Relaxed structures: RhPdO2

A uniaxial stress strained RhPdO2 along [0001]. Positive strain is tensile. The atoms and the rest of the lattice relaxed, so that the only stress is the imposed one.

RhPdO2 (R-3m), relaxed in r2SCAN (VASP):
{"group": "R-3m", "cell": {"a": 3.04, "c": 18.105}, "sites": [["O", "6c", 0, 0, 0.1103], ["Pd", "3a", 0, 0, 0], ["Rh", "3b", 0, 0, 0.5]]}

RhPdO2 (R-3m), relaxed in PBEsol (VASP):
{"group": "R-3m", "cell": {"a": 3.017, "c": 17.97}, "sites": [["O", "6c", 0, 0, 0.1103], ["Pd", "3a", 0, 0, 0], ["Rh", "3b", 0, 0, 0.5]]}

RhPdO2 (R-3m), relaxed in SOGGA (VASP):
{"group": "R-3m", "cell": {"a": 3.004, "c": 17.949}, "sites": [["O", "6c", 0, 0, 0.1101], ["Pd", "3a", 0, 0, 0], ["Rh", "3b", 0, 0, 0.5]]}

RhPdO2 (R-3m), -0.8% uniaxial strain along [0001], relaxed in r2SCAN (VASP):
{"group": "R-3m", "cell": {"a": 3.05, "c": 17.96}, "sites": [["O", "6c", 0, 0, 0.1107], ["Pd", "3a", 0, 0, 0], ["Rh", "3b", 0, 0, 0.5]]}

RhPdO2 (R-3m), -0.8% uniaxial strain along [0001], relaxed in PBEsol (VASP):
{"group": "R-3m", "cell": {"a": 3.028, "c": 17.826}, "sites": [["O", "6c", 0, 0, 0.1107], ["Pd", "3a", 0, 0, 0], ["Rh", "3b", 0, 0, 0.5]]}

RhPdO2 (R-3m), -0.8% uniaxial strain along [0001], relaxed in SOGGA (VASP):
{"group": "R-3m", "cell": {"a": 3.015, "c": 17.805}, "sites": [["O", "6c", 0, 0, 0.1105], ["Pd", "3a", 0, 0, 0], ["Rh", "3b", 0, 0, 0.5]]}

RhPdO2 (R-3m), -1.6% uniaxial strain along [0001], relaxed in r2SCAN (VASP):
{"group": "R-3m", "cell": {"a": 3.061, "c": 17.815}, "sites": [["O", "6c", 0, 0, 0.1111], ["Pd", "3a", 0, 0, 0], ["Rh", "3b", 0, 0, 0.5]]}

RhPdO2 (R-3m), -1.6% uniaxial strain along [0001], relaxed in PBEsol (VASP):
{"group": "R-3m", "cell": {"a": 3.04, "c": 17.682}, "sites": [["O", "6c", 0, 0, 0.1111], ["Pd", "3a", 0, 0, 0], ["Rh", "3b", 0, 0, 0.5]]}

RhPdO2 (R-3m), -1.6% uniaxial strain along [0001], relaxed in SOGGA (VASP):
{"group": "R-3m", "cell": {"a": 3.027, "c": 17.662}, "sites": [["O", "6c", 0, 0, 0.1109], ["Pd", "3a", 0, 0, 0], ["Rh", "3b", 0, 0, 0.5]]}

RhPdO2 (R-3m), -2.4% uniaxial strain along [0001], relaxed in r2SCAN (VASP):
{"group": "R-3m", "cell": {"a": 3.073, "c": 17.67}, "sites": [["O", "6c", 0, 0, 0.1115], ["Pd", "3a", 0, 0, 0], ["Rh", "3b", 0, 0, 0.5]]}

RhPdO2 (R-3m), -2.4% uniaxial strain along [0001], relaxed in PBEsol (VASP):
{"group": "R-3m", "cell": {"a": 3.052, "c": 17.539}, "sites": [["O", "6c", 0, 0, 0.1116], ["Pd", "3a", 0, 0, 0], ["Rh", "3b", 0, 0, 0.5]]}

RhPdO2 (R-3m), -2.4% uniaxial strain along [0001], relaxed in SOGGA (VASP):
{"group": "R-3m", "cell": {"a": 3.039, "c": 17.518}, "sites": [["O", "6c", 0, 0, 0.1114], ["Pd", "3a", 0, 0, 0], ["Rh", "3b", 0, 0, 0.5]]}

RhPdO2 (R-3m), -2.4% uniaxial strain along [0001], other dimensions held, relaxed in r2SCAN (VASP):
{"group": "R-3m", "cell": {"a": 3.04, "c": 17.67}, "sites": [["O", "6c", 0, 0, 0.111], ["Pd", "3a", 0, 0, 0], ["Rh", "3b", 0, 0, 0.5]]}

RhPdO2 (R-3m), -2.4% uniaxial strain along [0001], other dimensions held, relaxed in PBEsol (VASP):
{"group": "R-3m", "cell": {"a": 3.017, "c": 17.539}, "sites": [["O", "6c", 0, 0, 0.1109], ["Pd", "3a", 0, 0, 0], ["Rh", "3b", 0, 0, 0.5]]}

RhPdO2 (R-3m), -2.4% uniaxial strain along [0001], other dimensions held, relaxed in SOGGA (VASP):
{"group": "R-3m", "cell": {"a": 3.004, "c": 17.518}, "sites": [["O", "6c", 0, 0, 0.1108], ["Pd", "3a", 0, 0, 0], ["Rh", "3b", 0, 0, 0.5]]}
